Relaxed surfaces of MgMo2O5 (Cmcm)

Miller indices refer to the conventional cell with roughly a = 3.9 Å, b = 10.4 Å, c = 10.5 Å. A slab's termination, or an adsorbate's site, needn't be the most stable one. Unless it was free, the lattice is the bulk crystal's, which may come from another functional.

A (110) slab with O2H added as an adsorbate (HMg8Mo16O42, net moment 1 μB), relaxed in r2SCAN+U with the first 19 atoms held:
67
Lattice="5.4538 0 0 0 10.3351 0 0 0 27.5145" pbc="T T F"
O 2.606 0.704 6.191
O 2.605 4.467 6.189
O 1.958 7.755 6.504
Mo 1.243 5.889 6.724
Mo 1.241 9.619 6.722
Mg 1.666 2.586 6.767
O 0.28 1.172 6.994
O 0.286 4.003 7.014
O 4.873 6.315 7.048
O 4.875 9.187 7.053
Mo 3.998 0.691 7.575
Mo 3.996 4.479 7.576
Mg 3.614 7.754 7.838
O 3.171 2.584 8.073
O 2.434 5.861 8.301
O 2.433 9.642 8.301
O 4.283 0.56 9.583
O 4.278 4.608 9.586
O 3.563 7.754 9.915
Mg 3.101 2.588 10.092
Mo 2.602 5.897 10.289
Mo 2.604 9.61 10.29
O 1.747 1.177 10.579
O 1.747 3.995 10.578
O 0.88 6.368 10.883
O 0.882 9.136 10.884
Mo 0.023 0.695 11.159
Mo 0.025 4.472 11.164
Mg 4.974 7.752 11.428
O 4.558 2.582 11.512
O 3.803 5.816 11.858
O 3.802 9.697 11.865
O 0.197 0.625 13.155
O 0.191 4.54 13.159
O 4.895 7.754 13.502
Mg 4.47 2.589 13.583
Mo 3.964 5.87 13.847
Mo 3.976 9.635 13.859
O 3.119 1.196 14.144
O 3.105 3.973 14.106
O 2.25 6.344 14.461
O 2.255 9.153 14.45
Mo 1.394 0.718 14.726
Mo 1.397 4.438 14.745
Mg 0.89 7.75 14.941
O 0.433 2.574 15.081
O 5.165 5.756 15.418
O 5.177 9.758 15.437
O 1.551 0.698 16.725
O 1.542 4.448 16.724
O 0.802 7.742 16.978
Mg 0.374 2.585 17.138
Mo 5.397 5.86 17.405
Mo 5.435 9.655 17.45
O 4.385 4.015 17.734
O 4.559 1.162 17.962
O 3.688 6.336 18.038
O 3.691 9.179 18.018
Mo 2.737 0.727 18.307
Mg 2.31 7.757 18.301
Mo 2.719 4.454 18.421
O 1.999 2.597 18.507
O 1.331 5.828 18.805
O 1.371 9.643 18.839
O 3.055 4.403 20.301
O 3.31 5.699 20.904
H 4.181 5.529 21.296

A (110) slab with O2H added as an adsorbate (HMg8Mo16O42, net moment 1 μB), relaxed in r2SCAN+U with the first 19 atoms held:
67
Lattice="5.4538 0 0 0 10.3351 0 0 0 27.5145" pbc="T T F"
O 2.606 0.704 6.191
O 2.605 4.467 6.189
O 1.958 7.755 6.504
Mo 1.243 5.889 6.724
Mo 1.241 9.619 6.722
Mg 1.666 2.586 6.767
O 0.28 1.172 6.994
O 0.286 4.003 7.014
O 4.873 6.315 7.048
O 4.875 9.187 7.053
Mo 3.998 0.691 7.575
Mo 3.996 4.479 7.576
Mg 3.614 7.754 7.838
O 3.171 2.584 8.073
O 2.434 5.861 8.301
O 2.433 9.642 8.301
O 4.283 0.56 9.583
O 4.278 4.608 9.586
O 3.563 7.754 9.915
Mg 3.1 2.588 10.092
Mo 2.598 5.894 10.287
Mo 2.602 9.615 10.289
O 1.745 1.18 10.576
O 1.742 3.994 10.576
O 0.878 6.366 10.887
O 0.88 9.141 10.883
Mo 0.021 0.701 11.163
Mo 0.021 4.468 11.169
Mg 4.976 7.757 11.411
O 4.552 2.586 11.519
O 3.795 5.79 11.859
O 3.801 9.711 11.856
O 0.189 0.637 13.16
O 0.193 4.529 13.17
O 4.883 7.753 13.468
Mg 4.482 2.591 13.605
Mo 3.963 5.872 13.841
Mo 3.972 9.635 13.849
O 3.123 1.196 14.145
O 3.117 3.977 14.154
O 2.25 6.356 14.448
O 2.248 9.15 14.426
Mo 1.4 0.717 14.729
Mo 1.396 4.451 14.756
Mg 0.875 7.759 14.891
O 0.463 2.58 15.097
O 5.179 5.815 15.405
O 5.169 9.716 15.425
O 1.54 0.635 16.706
O 1.473 4.564 16.754
O 0.811 7.673 16.945
Mg 0.355 2.589 17.159
Mo 5.434 5.898 17.395
Mo 5.402 9.651 17.444
O 4.464 4.027 17.616
O 4.55 1.123 17.919
O 3.684 9.124 18.043
O 3.812 6.347 18.069
Mo 2.704 0.719 18.311
Mg 2.278 7.759 18.35
O 2.009 2.529 18.465
Mo 2.791 4.47 18.468
O 1.272 5.926 18.796
O 1.335 9.615 18.831
O 3.126 4.389 20.332
O 3.369 5.708 20.907
H 4.239 5.561 21.303

A (110) slab with O2H added as an adsorbate (HMg8Mo16O42, net moment 1 μB), relaxed in r2SCAN+U with the first 19 atoms held:
67
Lattice="5.4538 0 0 0 10.3351 0 0 0 27.5145" pbc="T T F"
O 2.606 0.704 6.191
O 2.605 4.467 6.189
O 1.958 7.755 6.504
Mo 1.243 5.889 6.724
Mo 1.241 9.619 6.722
Mg 1.666 2.586 6.767
O 0.28 1.172 6.994
O 0.286 4.003 7.014
O 4.873 6.315 7.048
O 4.875 9.187 7.053
Mo 3.998 0.691 7.575
Mo 3.996 4.479 7.576
Mg 3.614 7.754 7.838
O 3.171 2.584 8.073
O 2.434 5.861 8.301
O 2.433 9.642 8.301
O 4.283 0.56 9.583
O 4.278 4.608 9.586
O 3.563 7.754 9.915
Mg 3.098 2.59 10.093
Mo 2.596 5.897 10.29
Mo 2.605 9.614 10.289
O 1.749 1.181 10.578
O 1.739 3.997 10.593
O 0.874 6.37 10.881
O 0.882 9.142 10.879
Mo 0.024 0.698 11.162
Mo 0.014 4.478 11.17
Mg 4.978 7.761 11.414
O 4.554 2.592 11.516
O 3.814 9.7 11.847
O 3.789 5.792 11.865
O 0.177 0.639 13.157
O 0.173 4.549 13.185
O 4.892 7.738 13.477
Mg 4.481 2.584 13.584
Mo 3.983 9.616 13.841
Mo 3.956 5.888 13.854
O 3.129 1.182 14.116
O 3.106 3.985 14.163
O 2.232 6.378 14.426
O 2.245 9.112 14.351
Mo 1.426 0.671 14.712
Mo 1.399 4.49 14.742
O 0.494 2.578 15.047
Mg 0.85 7.761 14.969
O 5.176 9.643 15.429
O 5.117 5.863 15.479
O 1.738 0.306 16.602
O 1.566 4.79 16.695
Mg 0.171 2.618 16.975
O 0.753 7.689 17.104
O 4.406 4.078 17.459
Mo 5.328 5.85 17.499
Mo 5.428 9.689 17.46
O 4.541 1.192 17.744
O 1.845 2.562 18.028
O 3.541 6.322 18.178
O 3.759 9.253 18.224
Mo 2.684 0.846 18.279
Mo 2.684 4.43 18.332
Mg 2.35 7.95 18.278
O 0.876 5.548 18.929
O 1.351 9.75 18.875
H 4.404 2.358 20.031
O 3.441 2.26 20.108
O 3.011 3.688 20.085

A (110) slab with CO added as an adsorbate (CMg16Mo32O81), relaxed in r2SCAN+U with the first 38 atoms held:
130
Lattice="-10.9077 0 0 -5.4538 -10.3351 0 0 0 27.5145" pbc="T T F"
O -13.762 -9.63 6.186
O -8.308 -9.631 6.186
O -13.761 -5.873 6.185
O -8.307 -5.872 6.185
O -8.967 -2.583 6.514
O -3.514 -2.583 6.514
Mo -9.671 -4.453 6.725
Mo -4.217 -4.453 6.725
Mo -9.671 -0.714 6.726
Mo -4.218 -0.714 6.726
Mg -14.699 -7.751 6.767
Mg -9.244 -7.751 6.766
O -10.626 -9.165 7.015
O -5.172 -9.165 7.013
O -10.623 -6.336 7.024
O -5.17 -6.336 7.022
O -11.496 -4.021 7.04
O -6.042 -4.021 7.043
O -11.495 -1.148 7.046
O -6.042 -1.147 7.045
Mo -12.371 -9.647 7.573
Mo -6.918 -9.647 7.572
Mo -12.371 -5.855 7.573
Mo -6.918 -5.855 7.573
Mg -7.299 -2.583 7.836
Mg -1.845 -2.585 7.837
O -13.191 -7.751 8.068
O -7.737 -7.751 8.067
O -8.474 -4.479 8.3
O -3.02 -4.479 8.299
O -8.474 -0.69 8.299
O -3.021 -0.69 8.299
O -12.085 -9.774 9.584
O -6.631 -9.773 9.583
O -12.083 -5.726 9.584
O -6.63 -5.729 9.584
O -7.349 -2.583 9.916
O -1.895 -2.584 9.916
Mg -13.26 -7.751 10.088
Mg -7.806 -7.752 10.087
Mo -8.302 -4.441 10.292
Mo -2.849 -4.441 10.291
Mo -8.303 -0.725 10.292
Mo -2.85 -0.725 10.291
O -14.614 -9.158 10.579
O -9.161 -9.159 10.58
O -9.158 -6.344 10.581
O -3.705 -6.343 10.582
O -10.028 -3.968 10.878
O -4.575 -3.967 10.877
O -10.028 -1.2 10.878
O -4.574 -1.202 10.879
Mo -10.886 -9.641 11.156
Mo -5.431 -9.639 11.154
Mo -10.884 -5.865 11.154
Mo -5.432 -5.863 11.155
Mg -11.388 -2.584 11.426
Mg -5.934 -2.584 11.43
O -11.802 -7.753 11.507
O -6.348 -7.751 11.507
O -12.555 -4.526 11.861
O -7.101 -4.525 11.863
O -7.101 -0.642 11.863
O -1.648 -0.64 11.861
O -5.258 -9.695 13.15
O -10.713 -5.81 13.15
O -10.711 -9.702 13.153
O -5.259 -5.802 13.153
O -11.467 -2.584 13.504
O -6.006 -2.584 13.509
Mg -11.879 -7.751 13.585
Mg -6.426 -7.751 13.585
Mo -12.385 -4.47 13.856
Mo -6.926 -4.466 13.86
Mo -6.924 -0.701 13.86
Mo -1.476 -0.697 13.856
O -13.236 -9.137 14.138
O -7.788 -9.134 14.132
O -13.242 -6.369 14.131
O -7.782 -6.365 14.139
O -8.655 -3.989 14.43
O -3.2 -3.99 14.439
O -8.651 -1.179 14.433
O -3.197 -1.178 14.443
Mo -14.963 -9.611 14.72
Mo -9.509 -9.612 14.723
Mo -9.51 -5.892 14.719
Mo -4.056 -5.891 14.722
Mg -10.008 -2.582 14.921
Mg -4.553 -2.583 14.953
O -10.463 -7.751 15.095
O -5.009 -7.752 15.094
O -11.186 -4.611 15.426
O -5.724 -4.586 15.432
O -11.182 -0.561 15.425
O -5.721 -0.584 15.433
O -14.795 -9.653 16.711
O -9.346 -9.642 16.714
O -3.892 -5.86 16.712
O -9.342 -5.847 16.711
O -10.085 -2.585 16.94
O -4.605 -2.585 16.989
Mg -10.52 -7.753 17.173
Mg -5.066 -7.75 17.173
Mo -10.906 -4.479 17.436
Mo -5.445 -4.481 17.446
Mo -10.906 -0.689 17.436
Mo -5.445 -0.688 17.447
O -11.784 -9.186 17.957
O -6.317 -9.182 17.964
O -11.77 -6.32 17.971
O -6.33 -6.316 17.961
O -12.658 -4.011 17.984
O -7.19 -3.995 18.003
O -7.187 -1.174 18.014
O -1.746 -1.16 17.993
Mg -8.578 -2.584 18.243
Mo -13.603 -9.627 18.286
Mo -8.144 -9.608 18.283
Mo -13.598 -5.896 18.283
Mo -8.15 -5.876 18.287
Mg -3.104 -2.584 18.33
O -14.307 -7.76 18.495
O -8.854 -7.743 18.494
O -9.516 -4.456 18.827
O -4.073 -4.521 18.848
O -9.516 -0.711 18.826
O -4.071 -0.65 18.847
C -2.892 -2.614 20.74
O -3.003 -2.65 21.858

A (110) slab with CO added as an adsorbate (CMg16Mo32O81, net moment 2 μB), relaxed in r2SCAN+U with the first 38 atoms held:
130
Lattice="-10.9077 0 0 -5.4538 -10.3351 0 0 0 27.5145" pbc="T T F"
O -13.762 -9.63 6.186
O -8.308 -9.631 6.186
O -13.761 -5.873 6.185
O -8.307 -5.872 6.185
O -8.967 -2.583 6.514
O -3.514 -2.583 6.514
Mo -9.671 -4.453 6.725
Mo -4.217 -4.453 6.725
Mo -9.671 -0.714 6.726
Mo -4.218 -0.714 6.726
Mg -14.699 -7.751 6.767
Mg -9.244 -7.751 6.766
O -10.626 -9.165 7.015
O -5.172 -9.165 7.013
O -10.623 -6.336 7.024
O -5.17 -6.336 7.022
O -11.496 -4.021 7.04
O -6.042 -4.021 7.043
O -11.495 -1.148 7.046
O -6.042 -1.147 7.045
Mo -12.371 -9.647 7.573
Mo -6.918 -9.647 7.572
Mo -12.371 -5.855 7.573
Mo -6.918 -5.855 7.573
Mg -7.299 -2.583 7.836
Mg -1.845 -2.585 7.837
O -13.191 -7.751 8.068
O -7.737 -7.751 8.067
O -8.474 -4.479 8.3
O -3.02 -4.479 8.299
O -8.474 -0.69 8.299
O -3.021 -0.69 8.299
O -12.085 -9.774 9.584
O -6.631 -9.773 9.583
O -12.083 -5.726 9.584
O -6.63 -5.729 9.584
O -7.349 -2.583 9.916
O -1.895 -2.584 9.916
Mg -13.262 -7.753 10.088
Mg -7.804 -7.752 10.088
Mo -8.302 -4.442 10.291
Mo -2.849 -4.441 10.292
Mo -8.307 -0.726 10.29
Mo -2.848 -0.724 10.291
O -14.618 -9.159 10.579
O -9.16 -9.158 10.578
O -9.158 -6.344 10.582
O -3.703 -6.344 10.581
O -10.027 -3.965 10.876
O -4.574 -3.969 10.879
O -10.029 -1.201 10.886
O -4.573 -1.201 10.876
Mo -10.884 -9.641 11.152
Mo -5.433 -9.64 11.166
Mo -10.884 -5.861 11.152
Mo -5.43 -5.867 11.155
Mg -11.389 -2.584 11.431
Mg -5.934 -2.584 11.425
O -11.799 -7.75 11.503
O -6.349 -7.753 11.511
O -12.552 -4.52 11.86
O -7.101 -4.529 11.861
O -7.101 -0.646 11.857
O -1.653 -0.639 11.868
O -10.714 -9.705 13.148
O -10.709 -5.791 13.149
O -5.26 -5.815 13.15
O -5.264 -9.697 13.164
O -11.462 -2.575 13.512
O -6.014 -2.583 13.502
Mg -11.89 -7.753 13.574
Mg -6.418 -7.754 13.592
Mo -6.941 -0.698 13.85
Mo -12.376 -4.464 13.857
Mo -6.929 -4.471 13.856
Mo -1.477 -0.69 13.863
O -13.252 -9.137 14.104
O -7.791 -9.13 14.144
O -13.232 -6.362 14.129
O -7.785 -6.368 14.137
O -8.651 -3.99 14.444
O -3.199 -3.986 14.417
O -8.656 -1.18 14.447
O -3.201 -1.173 14.447
Mo -14.957 -9.611 14.75
Mo -9.519 -9.608 14.718
Mo -9.51 -5.891 14.717
Mo -4.05 -5.89 14.716
Mg -10.008 -2.587 14.94
Mg -4.555 -2.59 14.913
O -10.475 -7.748 15.076
O -5.001 -7.746 15.103
O -11.178 -4.586 15.435
O -5.723 -4.601 15.418
O -5.748 -0.552 15.426
O -0.29 -0.551 15.447
O -14.778 -9.646 16.726
O -9.392 -9.615 16.716
O -9.35 -5.877 16.711
O -3.87 -5.814 16.699
O -4.631 -2.581 16.937
O -10.078 -2.561 16.97
Mg -10.524 -7.743 17.148
Mg -5.039 -7.767 17.171
Mo -10.908 -4.482 17.447
Mo -5.436 -4.494 17.433
Mo -10.892 -0.662 17.438
Mo -5.484 -0.719 17.421
O -11.916 -9.188 17.882
O -11.779 -6.325 17.945
O -1.737 -1.16 17.94
O -6.334 -9.178 17.976
O -6.313 -6.327 17.96
O -12.633 -3.988 18.038
O -7.201 -4.036 17.953
O -7.176 -1.255 18.006
Mg -8.563 -2.636 18.24
Mg -3.119 -2.582 18.236
Mo -8.162 -9.618 18.267
Mo -13.607 -5.897 18.3
Mo -8.14 -5.9 18.274
Mo -13.611 -9.661 18.447
O -8.867 -7.764 18.508
O -14.326 -7.719 18.465
O -9.506 -4.48 18.826
O -4.059 -4.459 18.827
O -4.078 -0.689 18.81
O -9.499 -0.659 18.898
C -12.972 -9.781 20.409
O -12.643 -9.84 21.498

A (110) slab with CO added as an adsorbate (CMg16Mo32O81), relaxed in r2SCAN+U with the first 38 atoms held:
130
Lattice="-10.9077 0 0 -5.4538 -10.3351 0 0 0 27.5145" pbc="T T F"
O -13.762 -9.63 6.186
O -8.308 -9.631 6.186
O -13.761 -5.873 6.185
O -8.307 -5.872 6.185
O -8.967 -2.583 6.514
O -3.514 -2.583 6.514
Mo -9.671 -4.453 6.725
Mo -4.217 -4.453 6.725
Mo -9.671 -0.714 6.726
Mo -4.218 -0.714 6.726
Mg -14.699 -7.751 6.767
Mg -9.244 -7.751 6.766
O -10.626 -9.165 7.015
O -5.172 -9.165 7.013
O -10.623 -6.336 7.024
O -5.17 -6.336 7.022
O -11.496 -4.021 7.04
O -6.042 -4.021 7.043
O -11.495 -1.148 7.046
O -6.042 -1.147 7.045
Mo -12.371 -9.647 7.573
Mo -6.918 -9.647 7.572
Mo -12.371 -5.855 7.573
Mo -6.918 -5.855 7.573
Mg -7.299 -2.583 7.836
Mg -1.845 -2.585 7.837
O -13.191 -7.751 8.068
O -7.737 -7.751 8.067
O -8.474 -4.479 8.3
O -3.02 -4.479 8.299
O -8.474 -0.69 8.299
O -3.021 -0.69 8.299
O -12.085 -9.774 9.584
O -6.631 -9.773 9.583
O -12.083 -5.726 9.584
O -6.63 -5.729 9.584
O -7.349 -2.583 9.916
O -1.895 -2.584 9.916
Mg -13.262 -7.752 10.087
Mg -7.804 -7.752 10.088
Mo -8.303 -4.442 10.291
Mo -2.851 -4.44 10.291
Mo -8.307 -0.726 10.29
Mo -2.847 -0.723 10.29
O -14.617 -9.159 10.575
O -9.16 -9.157 10.578
O -9.159 -6.344 10.582
O -3.705 -6.344 10.583
O -10.027 -3.966 10.877
O -4.576 -3.968 10.878
O -10.028 -1.2 10.887
O -4.573 -1.201 10.875
Mo -10.885 -9.64 11.152
Mo -5.43 -9.638 11.166
Mo -10.885 -5.862 11.153
Mo -5.432 -5.866 11.157
Mg -11.389 -2.584 11.429
Mg -5.933 -2.583 11.425
O -6.349 -7.75 11.512
O -11.801 -7.749 11.504
O -12.559 -4.524 11.864
O -7.102 -4.533 11.863
O -7.101 -0.646 11.855
O -1.649 -0.638 11.862
O -10.717 -9.705 13.145
O -10.717 -5.794 13.149
O -5.259 -9.694 13.162
O -5.254 -5.811 13.157
O -11.468 -2.58 13.507
O -6.015 -2.589 13.501
Mg -11.892 -7.751 13.576
Mg -6.418 -7.756 13.593
Mo -6.94 -0.702 13.847
Mo -12.391 -4.463 13.86
Mo -6.928 -4.473 13.857
Mo -1.474 -0.69 13.856
O -13.253 -9.14 14.093
O -7.791 -9.131 14.132
O -13.24 -6.363 14.15
O -7.786 -6.369 14.143
O -8.652 -3.989 14.435
O -3.207 -3.988 14.447
O -3.199 -1.175 14.435
O -8.654 -1.181 14.452
Mo -9.516 -9.61 14.71
Mo -9.514 -5.889 14.712
Mo -4.06 -5.894 14.732
Mo -14.952 -9.608 14.757
Mg -10.011 -2.586 14.931
Mg -4.564 -2.572 14.93
O -5.009 -7.75 15.113
O -10.467 -7.745 15.07
O -11.186 -4.592 15.43
O -5.733 -4.617 15.434
O -11.192 -0.557 15.434
O -5.733 -0.591 15.415
O -14.757 -9.662 16.726
O -9.368 -9.635 16.7
O -3.897 -5.875 16.734
O -9.366 -5.849 16.71
O -10.082 -2.572 16.957
O -4.66 -2.578 16.951
Mg -10.562 -7.749 17.139
Mg -5.062 -7.759 17.183
Mo -10.909 -4.471 17.443
Mo -5.458 -4.478 17.442
Mo -10.915 -0.674 17.431
Mo -5.505 -0.66 17.422
O -11.889 -9.173 17.732
O -6.341 -9.178 17.955
O -11.787 -6.299 18
O -6.337 -6.314 17.982
O -12.668 -3.993 17.974
O -7.212 -3.997 17.965
O -1.757 -1.159 17.985
Mg -3.145 -2.569 18.23
O -7.198 -1.154 18.158
Mo -8.173 -9.611 18.266
Mo -13.61 -5.869 18.302
Mo -8.162 -5.887 18.276
Mg -8.581 -2.587 18.266
Mo -13.649 -9.625 18.46
O -14.331 -7.76 18.545
O -8.885 -7.749 18.488
O -9.521 -4.459 18.831
O -4.067 -4.45 18.835
O -4.099 -0.672 18.805
O -9.563 -0.688 18.873
C -12.852 -9.559 20.44
O -12.465 -9.52 21.502

A (110) slab with H2O added as an adsorbate (H2Mg16Mo32O81), relaxed in r2SCAN+U with the first 38 atoms held:
131
Lattice="-10.9077 0 0 -5.4538 -10.3351 0 0 0 27.5145" pbc="T T F"
O -13.762 -9.63 6.186
O -8.308 -9.631 6.186
O -13.761 -5.873 6.185
O -8.307 -5.872 6.185
O -8.967 -2.583 6.514
O -3.514 -2.583 6.514
Mo -9.671 -4.453 6.725
Mo -4.217 -4.453 6.725
Mo -9.671 -0.714 6.726
Mo -4.218 -0.714 6.726
Mg -14.699 -7.751 6.767
Mg -9.244 -7.751 6.766
O -10.626 -9.165 7.015
O -5.172 -9.165 7.013
O -10.623 -6.336 7.024
O -5.17 -6.336 7.022
O -11.496 -4.021 7.04
O -6.042 -4.021 7.043
O -11.495 -1.148 7.046
O -6.042 -1.147 7.045
Mo -12.371 -9.647 7.573
Mo -6.918 -9.647 7.572
Mo -12.371 -5.855 7.573
Mo -6.918 -5.855 7.573
Mg -7.299 -2.583 7.836
Mg -1.845 -2.585 7.837
O -13.191 -7.751 8.068
O -7.737 -7.751 8.067
O -8.474 -4.479 8.3
O -3.02 -4.479 8.299
O -8.474 -0.69 8.299
O -3.021 -0.69 8.299
O -12.085 -9.774 9.584
O -6.631 -9.773 9.583
O -12.083 -5.726 9.584
O -6.63 -5.729 9.584
O -7.349 -2.583 9.916
O -1.895 -2.584 9.916
Mg -13.262 -7.751 10.087
Mg -7.804 -7.75 10.088
Mo -8.301 -4.443 10.292
Mo -2.853 -4.441 10.29
Mo -8.305 -0.726 10.291
Mo -2.849 -0.725 10.291
O -14.615 -9.159 10.58
O -9.16 -9.158 10.579
O -9.157 -6.345 10.581
O -3.707 -6.344 10.578
O -10.027 -3.968 10.875
O -4.574 -3.968 10.884
O -10.029 -1.2 10.879
O -4.573 -1.202 10.878
Mo -10.886 -9.641 11.153
Mo -5.432 -9.638 11.157
Mo -10.884 -5.865 11.151
Mo -5.43 -5.865 11.165
Mg -11.387 -2.585 11.425
Mg -5.935 -2.585 11.429
O -11.801 -7.753 11.503
O -6.348 -7.752 11.511
O -12.556 -4.523 11.858
O -7.1 -4.527 11.862
O -7.104 -0.643 11.863
O -1.649 -0.634 11.863
O -10.714 -9.706 13.149
O -10.718 -5.803 13.146
O -5.254 -9.692 13.156
O -5.258 -5.809 13.162
O -11.469 -2.58 13.5
O -6.011 -2.586 13.508
Mg -11.89 -7.749 13.577
Mg -6.417 -7.749 13.592
Mo -12.394 -4.467 13.848
Mo -6.925 -4.475 13.858
Mo -6.933 -0.701 13.859
Mo -1.473 -0.695 13.858
O -13.24 -9.138 14.143
O -7.784 -9.134 14.142
O -13.251 -6.364 14.107
O -7.788 -6.371 14.129
O -8.655 -3.992 14.423
O -8.656 -1.18 14.442
O -3.197 -1.179 14.436
O -3.201 -3.99 14.454
Mo -14.965 -9.611 14.73
Mo -9.512 -9.613 14.712
Mo -9.511 -5.893 14.708
Mo -4.049 -5.896 14.755
Mg -10.014 -2.592 14.927
Mg -4.556 -2.582 14.928
O -10.464 -7.756 15.074
O -5.009 -7.756 15.112
O -11.184 -4.581 15.415
O -5.743 -4.615 15.439
O -11.182 -0.558 15.432
O -5.732 -0.569 15.432
O -14.795 -9.644 16.73
O -9.36 -9.647 16.71
O -9.342 -5.851 16.696
O -3.877 -5.852 16.729
O -4.63 -2.594 16.949
O -10.096 -2.587 16.95
Mg -10.549 -7.758 17.14
Mg -5.05 -7.744 17.188
Mo -10.941 -4.502 17.416
Mo -5.453 -4.49 17.442
Mo -10.901 -0.688 17.441
Mo -5.454 -0.695 17.443
O -11.817 -6.331 17.815
O -11.781 -9.199 17.996
O -6.328 -9.187 17.976
O -6.328 -6.321 17.982
O -7.214 -4.012 17.983
O -7.2 -1.18 17.998
O -1.75 -1.17 17.967
O -12.635 -4.007 18.129
Mg -8.587 -2.594 18.232
Mg -3.123 -2.581 18.244
Mo -13.605 -9.624 18.306
Mo -8.153 -9.618 18.271
Mo -8.16 -5.894 18.269
Mo -13.636 -5.874 18.416
O -14.317 -7.755 18.538
O -8.878 -7.756 18.495
O -9.56 -4.518 18.837
O -9.515 -0.717 18.838
O -4.058 -0.707 18.827
O -4.088 -4.455 18.869
H -11.626 -6.063 20.039
O -12.525 -5.904 20.375
H -12.493 -5.027 20.774

A (110) slab with H2O added as an adsorbate (H2Mg16Mo32O81, net moment 2 μB), relaxed in r2SCAN+U with the first 38 atoms held:
131
Lattice="-10.9077 0 0 -5.4538 -10.3351 0 0 0 27.5145" pbc="T T F"
O -13.762 -9.63 6.186
O -8.308 -9.631 6.186
O -13.761 -5.873 6.185
O -8.307 -5.872 6.185
O -8.967 -2.583 6.514
O -3.514 -2.583 6.514
Mo -9.671 -4.453 6.725
Mo -4.217 -4.453 6.725
Mo -9.671 -0.714 6.726
Mo -4.218 -0.714 6.726
Mg -14.699 -7.751 6.767
Mg -9.244 -7.751 6.766
O -10.626 -9.165 7.015
O -5.172 -9.165 7.013
O -10.623 -6.336 7.024
O -5.17 -6.336 7.022
O -11.496 -4.021 7.04
O -6.042 -4.021 7.043
O -11.495 -1.148 7.046
O -6.042 -1.147 7.045
Mo -12.371 -9.647 7.573
Mo -6.918 -9.647 7.572
Mo -12.371 -5.855 7.573
Mo -6.918 -5.855 7.573
Mg -7.299 -2.583 7.836
Mg -1.845 -2.585 7.837
O -13.191 -7.751 8.068
O -7.737 -7.751 8.067
O -8.474 -4.479 8.3
O -3.02 -4.479 8.299
O -8.474 -0.69 8.299
O -3.021 -0.69 8.299
O -12.085 -9.774 9.584
O -6.631 -9.773 9.583
O -12.083 -5.726 9.584
O -6.63 -5.729 9.584
O -7.349 -2.583 9.916
O -1.895 -2.584 9.916
Mg -13.264 -7.75 10.087
Mg -7.803 -7.749 10.088
Mo -8.302 -4.443 10.291
Mo -2.851 -4.441 10.291
Mo -8.305 -0.726 10.291
Mo -2.849 -0.724 10.291
O -14.616 -9.159 10.579
O -9.161 -9.158 10.578
O -9.158 -6.345 10.583
O -3.707 -6.344 10.577
O -10.029 -3.969 10.875
O -4.573 -3.967 10.883
O -10.029 -1.201 10.879
O -4.574 -1.2 10.88
Mo -10.886 -9.638 11.153
Mo -5.432 -9.639 11.158
Mo -10.885 -5.865 11.151
Mo -5.429 -5.863 11.165
Mg -11.387 -2.587 11.426
Mg -5.935 -2.585 11.426
O -11.805 -7.753 11.504
O -6.347 -7.754 11.512
O -12.555 -4.521 11.858
O -7.098 -4.525 11.854
O -7.111 -0.635 11.868
O -1.647 -0.632 11.865
O -10.716 -9.698 13.148
O -10.725 -5.811 13.146
O -5.24 -9.702 13.16
O -5.261 -5.805 13.16
O -11.467 -2.574 13.503
O -6.018 -2.579 13.501
Mg -11.889 -7.743 13.582
Mg -6.42 -7.738 13.588
Mo -12.398 -4.461 13.853
Mo -6.93 -4.471 13.851
Mo -6.94 -0.698 13.861
Mo -1.464 -0.691 13.857
O -7.777 -9.131 14.14
O -13.253 -6.357 14.117
O -7.794 -6.365 14.123
O -13.24 -9.132 14.16
O -8.664 -3.986 14.403
O -3.19 -1.179 14.427
O -3.208 -3.985 14.453
O -8.654 -1.172 14.478
Mo -14.968 -9.6 14.742
Mo -9.506 -9.614 14.704
Mo -9.514 -5.884 14.703
Mo -4.054 -5.887 14.763
Mg -10.019 -2.601 14.943
Mg -4.56 -2.579 14.917
O -10.451 -7.756 15.076
O -5.02 -7.749 15.109
O -11.184 -4.559 15.408
O -5.758 -4.605 15.429
O -5.722 -0.568 15.423
O -11.181 -0.545 15.448
O -9.342 -9.672 16.705
O -3.926 -5.852 16.736
O -9.299 -5.829 16.692
O -14.807 -9.567 16.759
O -4.627 -2.591 16.936
O -10.115 -2.609 16.961
Mg -10.523 -7.787 17.137
Mg -5.076 -7.721 17.174
Mo -10.914 -4.605 17.426
Mo -5.477 -4.475 17.445
Mo -10.903 -0.702 17.445
Mo -5.435 -0.703 17.432
O -11.738 -6.334 17.774
O -7.209 -1.167 17.947
O -11.752 -9.221 18
O -6.324 -9.19 17.985
O -6.333 -6.315 18.013
O -7.241 -4.006 18
O -1.725 -1.203 18.014
O -12.711 -4.116 18.137
Mg -8.604 -2.587 18.228
Mo -13.575 -9.631 18.29
Mo -8.146 -9.628 18.281
Mo -8.164 -5.89 18.294
Mg -3.127 -2.609 18.252
Mo -13.666 -5.852 18.434
O -8.867 -7.774 18.483
O -14.165 -7.677 18.579
O -9.5 -0.701 18.831
O -4.05 -0.726 18.822
O -9.574 -4.502 18.875
O -4.149 -4.41 18.865
H -11.583 -5.725 20.113
O -12.509 -5.918 20.332
H -12.786 -5.287 21.005
